Relaxed structures: F-43m SiC(110) on F-43m TiNiSn(110)

6 cells of SiC(110) on 3 of TiNiSn(110), with [1-11] along [1-1-2]; the film is strained by −4.2% and −4.2% in the plane and +1.5% along its normal. The learned potential PET-MAD placed the film on the substrate, for up to three pairs of terminations. DFT then relaxed up to 6 Å on each side of the interface, with the rest of the substrate held and the rest of the film rigid, and the same atoms of each slab alone.

The interface (72 C, 33 Ni, 72 Si, 33 Sn and 33 Ti atoms), relaxed in r2SCAN+rVV10:
243
Lattice="4.1671 5.8931 0 -8.3341 5.8931 0 0 0 53.76" pbc="T T F"
Sn 0.001 2.871 6.836
Sn -4.166 8.764 6.836
Sn 0.001 8.764 6.836
Ni -2.083 4.353 7.111
Ni 2.085 4.353 7.111
Ti -4.166 5.792 7.123
Ti 0.001 5.792 7.123
Ni -2.083 10.246 7.111
Ti -4.166 11.685 7.123
Ti -2.081 2.945 9.027
Ti -6.248 8.838 9.027
Ti -2.081 8.838 9.027
Ni 0 1.463 9.059
Sn -6.25 5.905 9.098
Sn -2.083 5.905 9.098
Sn 2.084 5.905 9.098
Ni -4.167 7.356 9.059
Ni 0 7.356 9.059
Sn -4.167 2.948 11.135
Sn 0 2.948 11.135
Sn -4.167 8.841 11.135
Ti 0.001 0.003 11.156
Ni -2.083 4.418 11.153
Ni 2.084 4.418 11.153
Ti -4.166 5.896 11.156
Ti 0.001 5.896 11.156
Ni -2.083 10.311 11.153
Ni 0 1.473 13.219
Ti -2.083 2.947 13.219
Ti 2.084 2.947 13.219
Sn -6.251 5.893 13.219
Sn -2.083 5.893 13.219
Sn 2.083 5.893 13.219
Ni -4.167 7.366 13.219
Ni 0 7.366 13.219
Ti -2.083 8.84 13.219
Ti 0 0 15.303
Sn -4.167 2.947 15.303
Sn 0 2.947 15.303
Ni -6.251 4.42 15.303
Ni -2.084 4.42 15.303
Ni 2.083 4.42 15.303
Ti -4.167 5.893 15.303
Ti 0 5.893 15.303
Sn -4.167 8.84 15.303
Ni 0 1.473 17.386
Ti -2.083 2.947 17.386
Ti 2.084 2.947 17.386
Sn -6.251 5.893 17.386
Sn -2.083 5.893 17.386
Sn 2.083 5.893 17.386
Ni -4.167 7.366 17.386
Ni 0 7.366 17.386
Ti -2.083 8.84 17.386
Ti 0 0 19.47
Sn -4.167 2.947 19.47
Sn 0 2.947 19.47
Ni -6.251 4.42 19.47
Ni -2.084 4.42 19.47
Ni 2.083 4.42 19.47
Ti -4.167 5.893 19.47
Ti 0 5.893 19.47
Sn -4.167 8.84 19.47
Ni 0 1.473 21.553
Ti -2.083 2.947 21.553
Ti 2.084 2.947 21.553
Sn -6.251 5.893 21.553
Sn -2.083 5.893 21.553
Sn 2.083 5.893 21.553
Ni -4.167 7.366 21.553
Ni 0 7.366 21.553
Ti -2.083 8.84 21.553
Ti -0.033 0.033 23.634
Sn -0.004 2.973 23.632
Ti -4.157 5.883 23.629
Sn -0.001 8.827 23.631
Sn -4.176 8.857 23.574
Ni -2.092 10.292 23.593
Ni -2.093 4.428 23.66
Ni 2.095 4.449 23.688
Ti 0.005 5.898 23.677
Sn -6.322 5.846 25.639
Ni -4.22 7.327 25.607
Ti -6.154 8.777 25.649
Ti -2.167 8.803 25.62
Ni 0.028 1.546 25.733
Ti -2.148 2.959 25.728
Ni 0.05 7.317 25.707
Sn -2.074 5.888 25.81
Sn 2.179 5.877 25.866
Sn 0.016 3.311 27.463
Sn -4.298 3.085 27.576
Ni -2.293 10.248 27.7
Ti -4.423 5.824 27.766
Sn -4.158 8.62 27.821
Ni -2.118 4.449 27.935
Ni 2.226 4.446 28
Ti 0.225 6.157 28.118
Ti -7.801 6.32 28.067
C -0.041 2.307 29.644
C -1.414 6.321 29.642
Si -1.838 2.869 29.656
Si -3.131 6.924 29.746
C 1.285 7.261 29.749
C -5.573 9.295 29.742
C -2.915 10.505 29.652
C -4.225 5.468 29.758
Si -5.982 6.047 29.798
Si -0.412 7.873 29.849
Si 1.001 3.847 29.86
Si -4.702 10.87 29.87
C -2.148 3.898 31.248
Si -2.544 9.474 31.237
Si 0.274 1.494 31.305
Si -3.882 4.486 31.27
C 0.623 4.882 31.338
Si -1.122 5.406 31.255
Si 1.634 6.41 31.323
C -3.5 7.914 31.283
Si -5.255 8.386 31.31
C -0.806 8.914 31.296
C 3.377 5.919 31.402
C -6.305 6.927 31.383
C -1.452 6.386 32.837
C -0.078 2.464 32.866
Si -1.825 2.987 32.853
Si 0.969 3.95 32.899
C -4.221 5.424 32.856
Si -5.968 5.947 32.899
Si -3.189 6.932 32.854
C 1.294 7.387 32.873
Si -0.449 7.912 32.865
C -5.609 9.343 32.879
C -2.847 10.349 32.864
Si -4.596 10.85 32.92
Si 0.262 1.519 34.436
C -2.155 3.942 34.425
Si -3.898 4.471 34.427
C 0.626 4.927 34.44
Si -1.123 5.446 34.425
Si 1.645 6.437 34.437
C -3.535 7.872 34.427
Si -5.283 8.388 34.441
C -0.77 8.861 34.429
Si -2.513 9.381 34.428
C 3.393 5.916 34.456
C -6.323 6.894 34.452
C -0.075 2.471 35.999
Si -1.822 2.993 35.999
Si 0.956 3.975 35.999
C -4.242 5.418 35.999
Si -5.989 5.939 35.999
C -1.464 6.4 35.999
Si -3.211 6.921 35.999
C 1.315 7.382 35.999
Si -0.433 7.903 35.999
C -5.631 9.346 35.999
C -2.853 10.329 35.999
Si -4.6 10.85 35.999
Si 0.262 1.519 37.561
C -2.158 3.944 37.561
Si -3.906 4.466 37.561
C 0.62 4.927 37.561
Si -1.127 5.448 37.561
C 3.398 5.909 37.561
Si 1.651 6.43 37.561
C -6.325 6.891 37.561
C -3.547 7.873 37.561
Si -5.295 8.395 37.561
C -0.769 8.855 37.561
Si -2.517 9.377 37.561
C -0.075 2.471 39.123
Si -1.822 2.993 39.123
Si 0.956 3.975 39.123
C -4.242 5.418 39.123
Si -5.989 5.939 39.123
C -1.464 6.4 39.123
Si -3.211 6.921 39.123
C 1.315 7.382 39.123
Si -0.433 7.903 39.123
C -5.631 9.346 39.123
C -2.853 10.329 39.123
Si -4.6 10.85 39.123
Si 0.262 1.519 40.684
C -2.158 3.944 40.684
Si -3.906 4.466 40.684
C 0.62 4.927 40.684
Si -1.127 5.448 40.684
C 3.398 5.909 40.684
Si 1.651 6.43 40.684
C -6.325 6.891 40.684
C -3.547 7.873 40.684
Si -5.295 8.395 40.684
C -0.769 8.855 40.684
Si -2.517 9.377 40.684
C -0.076 2.473 42.239
Si -1.823 2.994 42.248
Si 0.955 3.977 42.248
C -4.243 5.42 42.239
Si -5.99 5.941 42.248
C -1.465 6.402 42.239
Si -3.212 6.923 42.248
C 1.313 7.384 42.239
Si -0.434 7.905 42.248
C -5.632 9.349 42.239
C -2.854 10.331 42.239
Si -4.601 10.852 42.248
Si 0.262 1.517 43.786
C -2.158 3.941 43.812
Si -3.906 4.464 43.786
C 0.62 4.923 43.812
Si -1.127 5.446 43.786
C 3.398 5.905 43.812
Si 1.651 6.428 43.786
C -6.325 6.888 43.812
C -3.547 7.87 43.812
Si -5.295 8.393 43.786
C -0.769 8.852 43.812
Si -2.516 9.375 43.786
C -0.083 2.489 45.36
Si -1.826 2.999 45.416
Si 0.952 3.981 45.416
C -4.25 5.435 45.36
Si -5.993 5.946 45.416
C -1.472 6.418 45.36
Si -3.215 6.928 45.416
C 1.306 7.4 45.36
Si -0.437 7.91 45.416
C -5.639 9.364 45.36
C -2.861 10.346 45.36
Si -4.604 10.857 45.416
Si 0.328 1.32 46.71
Si -3.839 4.266 46.71
Si -1.061 5.249 46.71
Si 1.717 6.231 46.71
Si -5.228 8.195 46.71
Si -2.45 9.177 46.71
C -2.159 3.937 46.976
C 0.619 4.919 46.976
C 3.397 5.902 46.976
C -6.326 6.884 46.976
C -3.548 7.866 46.976
C -0.77 8.848 46.976

The strained slab of F-43m SiC(110) alone (72 C and 72 Si atoms), relaxed in r2SCAN+rVV10:
144
Lattice="4.1671 5.8931 0 -8.3341 5.8931 0 0 0 30.72" pbc="T T F"
C -0.105 2.429 6.697
C -4.272 5.376 6.697
C -1.494 6.358 6.697
C 1.284 7.34 6.698
C -5.661 9.305 6.697
C -2.882 10.287 6.697
Si -1.793 2.785 6.968
Si 0.985 3.766 6.967
Si -5.96 5.731 6.967
Si -3.182 6.713 6.967
Si -0.404 7.696 6.968
Si -4.571 10.642 6.967
Si 0.222 1.506 8.27
C -2.202 3.941 8.321
Si -3.945 4.453 8.27
C 0.576 4.923 8.32
Si -1.167 5.434 8.27
C 3.354 5.905 8.321
Si 1.611 6.417 8.271
C -6.369 6.888 8.32
C -3.591 7.87 8.32
Si -5.334 8.381 8.27
C -0.813 8.852 8.321
Si -2.556 9.363 8.27
C -0.111 2.448 9.879
Si -1.859 2.971 9.903
Si 0.918 3.954 9.903
C -4.279 5.393 9.879
Si -6.027 5.918 9.903
C -1.503 6.375 9.879
Si -3.25 6.899 9.903
C 1.276 7.359 9.879
Si -0.472 7.881 9.903
C -5.668 9.324 9.878
C -2.889 10.305 9.878
Si -4.637 10.829 9.903
Si 0.221 1.505 11.449
Si -3.947 4.451 11.449
Si -1.168 5.434 11.449
Si 1.61 6.416 11.448
Si -5.335 8.381 11.448
Si -2.557 9.363 11.448
C -2.199 3.93 11.456
C 0.579 4.912 11.456
C 3.357 5.894 11.456
C -6.365 6.877 11.457
C -3.588 7.858 11.456
C -0.81 8.84 11.456
C -0.115 2.454 13.018
Si -1.862 2.975 13.018
Si 0.916 3.958 13.018
C -4.282 5.401 13.018
Si -6.029 5.922 13.018
C -1.504 6.383 13.018
Si -3.251 6.904 13.018
C 1.275 7.365 13.018
Si -0.473 7.886 13.018
C -5.671 9.329 13.018
C -2.893 10.311 13.018
Si -4.64 10.833 13.018
Si 0.222 1.502 14.58
C -2.198 3.927 14.58
Si -3.945 4.449 14.58
C 0.58 4.909 14.58
Si -1.167 5.431 14.58
C 3.358 5.892 14.58
Si 1.611 6.413 14.58
C -6.365 6.874 14.58
C -3.587 7.856 14.58
Si -5.334 8.377 14.58
C -0.809 8.838 14.58
Si -2.556 9.36 14.58
C -0.115 2.454 16.142
Si -1.862 2.975 16.142
Si 0.916 3.958 16.142
C -4.282 5.401 16.142
Si -6.029 5.922 16.142
C -1.504 6.383 16.142
Si -3.251 6.904 16.142
C 1.275 7.365 16.142
Si -0.473 7.886 16.142
C -5.671 9.329 16.142
C -2.893 10.311 16.142
Si -4.64 10.833 16.142
Si 0.222 1.502 17.704
C -2.198 3.927 17.704
Si -3.945 4.449 17.704
C 0.58 4.909 17.704
Si -1.167 5.431 17.704
C 3.358 5.892 17.704
Si 1.611 6.413 17.704
C -6.365 6.874 17.704
C -3.587 7.856 17.704
Si -5.334 8.377 17.704
C -0.809 8.838 17.704
Si -2.556 9.36 17.704
C -0.116 2.456 19.258
Si -1.863 2.977 19.267
Si 0.915 3.959 19.267
C -4.283 5.403 19.258
Si -6.03 5.924 19.267
C -1.505 6.385 19.258
Si -3.252 6.906 19.267
C 1.273 7.367 19.258
Si -0.474 7.888 19.267
C -5.672 9.332 19.258
C -2.894 10.314 19.258
Si -4.641 10.835 19.267
Si 0.222 1.5 20.805
C -2.198 3.924 20.831
Si -3.945 4.447 20.805
C 0.58 4.906 20.831
Si -1.167 5.429 20.805
C 3.358 5.888 20.831
Si 1.611 6.411 20.805
C -6.365 6.87 20.831
C -3.587 7.853 20.831
Si -5.334 8.375 20.805
C -0.809 8.835 20.831
Si -2.556 9.358 20.805
C -0.123 2.472 22.38
Si -1.866 2.982 22.435
Si 0.912 3.964 22.435
C -4.29 5.418 22.38
Si -6.033 5.929 22.435
C -1.512 6.4 22.38
Si -3.255 6.911 22.435
C 1.266 7.382 22.38
Si -0.477 7.893 22.435
C -5.679 9.347 22.38
C -2.901 10.329 22.38
Si -4.644 10.84 22.435
Si 0.288 1.303 23.729
Si -3.879 4.249 23.729
Si -1.101 5.231 23.729
Si 1.677 6.214 23.729
Si -5.268 8.178 23.729
Si -2.49 9.16 23.729
C -2.199 3.92 23.995
C 0.579 4.902 23.995
C 3.357 5.884 23.995
C -6.366 6.867 23.995
C -3.588 7.849 23.995
C -0.81 8.831 23.995
